Relaxed surfaces of Rb2Te5 (C2/m)

Miller indices refer to the conventional cell with roughly a = 11.4 Å, b = 9.2 Å, c = 5.7 Å, beta = 118.5°. A slab's termination, or an adsorbate's site, needn't be the most stable one. Unless it was free, the lattice is the bulk crystal's, which may come from another functional.

A (110) slab (4 Rb and 10 Te atoms), relaxed in r2SCAN+rVV10:
14
Lattice="5.7757 0 0 2.6322 6.8913 0 0 0 27.3058" pbc="T T F"
Te 3.876 0.778 7.948
Rb 4.642 4.477 8.17
Te 1.877 2.24 9.19
Te 5.701 0.075 10.186
Te 6.548 4.77 11.251
Rb 3.717 2.483 12.411
Te 4.504 6.192 12.535
Te 0.76 1.581 14.771
Rb 7.323 5.291 14.895
Te 4.492 3.004 16.055
Te 2.707 0.807 17.119
Te 3.388 5.533 18.116
Rb 6.398 3.296 19.135
Te 4.532 0.104 19.358

A (100) slab (6 Rb and 15 Te atoms), relaxed in r2SCAN+rVV10:
21
Lattice="5.7757 0 0 0 9.1006 0 0 0 30.0413" pbc="T T F"
Rb 4.039 0 8.211
Te 1.172 2.423 8.879
Te 1.172 6.677 8.879
Te 3.03 4.55 9.841
Te 4.985 2.357 10.835
Te 4.985 6.743 10.835
Rb 1.962 0 11.778
Rb 1.093 4.55 13.131
Te 3.9 2.192 14.058
Te 3.9 6.908 14.058
Te 0 0 15.021
Te 1.875 2.192 15.984
Te 1.875 6.908 15.984
Rb 4.683 4.55 16.911
Rb 3.814 0 18.263
Te 0.791 2.357 19.206
Te 0.791 6.743 19.206
Te 2.746 4.55 20.201
Te 4.604 2.423 21.162
Te 4.604 6.677 21.162
Rb 1.737 0 21.831

A (401) slab (24 Rb and 60 Te atoms), relaxed in r2SCAN+rVV10 with the first 34 atoms held:
84
Lattice="15.7691 0 0 5.2521 17.4269 0 0 0 27.7787" pbc="T T F"
Rb 15.001 0.231 11.734
Rb 17.628 8.945 11.734
Te 5.379 3.131 11.91
Te 8.005 11.845 11.91
Rb 11.526 6.031 12.085
Rb 14.152 14.745 12.085
Te 6.75 0.423 12.17
Te 8.018 4.631 12.17
Te 9.376 9.137 12.17
Te 10.644 13.344 12.17
Te 13.314 3.197 13.629
Te 14.582 7.405 13.629
Te 15.94 11.911 13.629
Te 17.208 16.119 13.629
Rb 9.806 1.797 13.714
Rb 12.432 10.51 13.714
Te 15.953 4.697 13.889
Te 18.579 13.41 13.889
Te 1.555 1.989 14.15
Te 2.823 6.197 14.15
Rb 6.331 7.597 14.065
Te 4.181 10.702 14.15
Te 5.449 14.91 14.15
Rb 8.957 16.31 14.065
Te 6.761 0.257 15.609
Te 8.119 4.763 15.609
Te 9.387 8.971 15.609
Te 10.745 13.476 15.609
Rb 4.611 3.363 15.694
Rb 7.237 12.076 15.694
Te 10.758 6.263 15.869
Te 13.384 14.976 15.869
Rb 14.279 0.449 16.045
Rb 16.905 9.163 16.045
Te 5.957 17.133 8.178
Rb 6.18 2.886 8.339
Rb 9.009 11.611 8.315
Te 6.343 14.271 8.447
Te 2.563 1.762 8.451
Te 3.851 5.612 8.499
Te 5.501 11.033 8.486
Rb 6.959 7.446 9.618
Te 7.955 0.05 9.712
Te 9.224 4.282 9.713
Te 10.606 8.745 9.729
Te 11.922 13.019 9.742
Rb 9.603 16.085 9.801
Rb 16.486 4.596 10.085
Rb 18.966 13.292 10.139
Te 10.531 1.592 10.205
Te 13.218 10.275 10.224
Te 13.099 3.089 10.82
Te 14.492 7.62 10.814
Te 15.758 11.774 10.799
Te 17.085 16.347 10.815
Te 4.084 5.777 11.247
Te 5.423 10.44 11.186
Te 2.767 1.721 11.288
Te 6.578 14.413 11.271
Te 12.186 3.695 16.508
Te 14.679 12.33 16.531
Te 15.996 16.387 16.49
Te 13.34 7.667 16.593
Te 1.679 1.76 16.963
Te 3.005 6.334 16.98
Te 4.271 10.488 16.964
Te 5.665 15.018 16.959
Rb 15.567 4.815 17.639
Te 5.546 7.833 17.555
Te 8.232 16.516 17.574
Rb 18.047 13.511 17.693
Rb 9.161 2.022 17.978
Te 6.841 5.088 18.037
Te 8.157 9.362 18.05
Te 5.556 0.631 18.067
Te 9.539 13.825 18.066
Rb 11.804 10.661 18.161
Te 12.42 3.836 19.332
Te 13.263 7.074 19.293
Te 14.912 12.495 19.279
Te 16.2 16.346 19.328
Rb 12.584 15.221 19.439
Rb 9.755 6.497 19.464
Te 12.806 0.974 19.601
